Relaxed surfaces of Nb2C (P-3m1)

Miller indices refer to the conventional cell with roughly a = 3.1 Å, c = 5.0 Å. A slab's termination, or an adsorbate's site, needn't be the most stable one. Unless it was free, the lattice is the bulk crystal's, which may come from another functional.

A (0001) slab (2 C and 4 Nb atoms), relaxed in r2SCAN:
6
Lattice="3.1333 0 0 -1.5666 2.7135 0 0 0 22.2579" pbc="T T F"
Nb 1.567 0.904 7.431
C 0 0 8.626
Nb 0 1.809 9.864
Nb 1.567 0.904 12.394
C 0 0 13.632
Nb 0 1.809 14.827

A (0001) slab with H added as an adsorbate (8 C, 1 H and 16 Nb atoms), relaxed in r2SCAN with the first 12 atoms held:
25
Lattice="6.2665 0 0 -3.1333 5.427 0 0 0 22.2579" pbc="T T F"
Nb 1.567 0.904 6.181
Nb 4.7 0.904 6.181
Nb 0 3.618 6.181
Nb 3.133 3.618 6.181
C 0 0 7.376
C 3.133 0 7.376
C -1.567 2.713 7.376
C 1.567 2.713 7.376
Nb 0 1.809 8.614
Nb 3.133 1.809 8.614
Nb -1.567 4.522 8.614
Nb 1.567 4.522 8.614
Nb 1.569 0.903 11.139
Nb 4.698 0.903 11.139
Nb 0 3.62 11.139
Nb 3.133 3.618 11.134
C 3.134 0 12.333
C 0 0.002 12.379
C -1.565 2.712 12.379
C 1.565 2.713 12.379
Nb 0 1.809 13.575
Nb 3.133 1.798 13.565
Nb -1.557 4.528 13.565
Nb 1.557 4.528 13.565
H 3.133 3.618 14.532

A (0001) slab with H added as an adsorbate (8 C, 1 H and 16 Nb atoms), relaxed in r2SCAN with the first 12 atoms held:
25
Lattice="6.2665 0 0 -3.1333 5.427 0 0 0 22.2579" pbc="T T F"
Nb 1.567 0.904 6.181
Nb 4.7 0.904 6.181
Nb 0 3.618 6.181
Nb 3.133 3.618 6.181
C 0 0 7.376
C 3.133 0 7.376
C -1.567 2.713 7.376
C 1.567 2.713 7.376
Nb 0 1.809 8.614
Nb 3.133 1.809 8.614
Nb -1.567 4.522 8.614
Nb 1.567 4.522 8.614
Nb 1.567 0.904 11.145
Nb 4.7 0.896 11.134
Nb 0.008 3.622 11.134
Nb 3.126 3.622 11.134
C -1.567 2.713 12.318
C 1.567 2.716 12.387
C 0.003 5.426 12.387
C 3.131 5.426 12.387
Nb -0.019 1.82 13.584
Nb 3.152 1.82 13.584
Nb -1.567 4.501 13.584
Nb 1.567 4.522 13.561
H -1.567 2.713 14.703

A (0001) slab with Cl added as an adsorbate (8 C, 1 Cl and 16 Nb atoms), relaxed in r2SCAN with the first 12 atoms held:
25
Lattice="6.2665 0 0 -3.1333 5.427 0 0 0 22.2579" pbc="T T F"
Nb 1.567 0.904 6.181
Nb 4.7 0.904 6.181
Nb 0 3.618 6.181
Nb 3.133 3.618 6.181
C 0 0 7.376
C 3.133 0 7.376
C -1.567 2.713 7.376
C 1.567 2.713 7.376
Nb 0 1.809 8.614
Nb 3.133 1.809 8.614
Nb -1.567 4.522 8.614
Nb 1.567 4.522 8.614
Nb 1.57 0.907 11.135
Nb 4.696 0.907 11.135
Nb 0 3.618 11.131
Nb 3.133 3.614 11.135
C 0 0 12.356
C 3.133 0.01 12.377
C 1.575 2.708 12.377
C 4.691 2.708 12.377
Nb 0 1.818 13.581
Nb 3.133 1.809 13.557
Nb -1.559 4.518 13.581
Nb 1.559 4.518 13.581
Cl 0 0 15.438

A (0001) slab with Cl added as an adsorbate (8 C, 1 Cl and 16 Nb atoms), relaxed in r2SCAN with the first 12 atoms held:
25
Lattice="6.2665 0 0 -3.1333 5.427 0 0 0 22.2579" pbc="T T F"
Nb 1.567 0.904 6.181
Nb 4.7 0.904 6.181
Nb 0 3.618 6.181
Nb 3.133 3.618 6.181
C 0 0 7.376
C 3.133 0 7.376
C -1.567 2.713 7.376
C 1.567 2.713 7.376
Nb 0 1.809 8.614
Nb 3.133 1.809 8.614
Nb -1.567 4.522 8.614
Nb 1.567 4.522 8.614
Nb 1.567 0.903 11.145
Nb -0.002 3.619 11.145
Nb 3.135 3.619 11.145
Nb 4.7 0.905 11.151
C 1.567 2.714 12.302
C -1.567 2.715 12.391
C -3.132 5.426 12.391
C -0.001 5.426 12.391
Nb 0.037 1.831 13.558
Nb 3.096 1.83 13.558
Nb -1.567 4.522 13.559
Nb 1.567 4.479 13.558
Cl 4.7 0.905 15.391
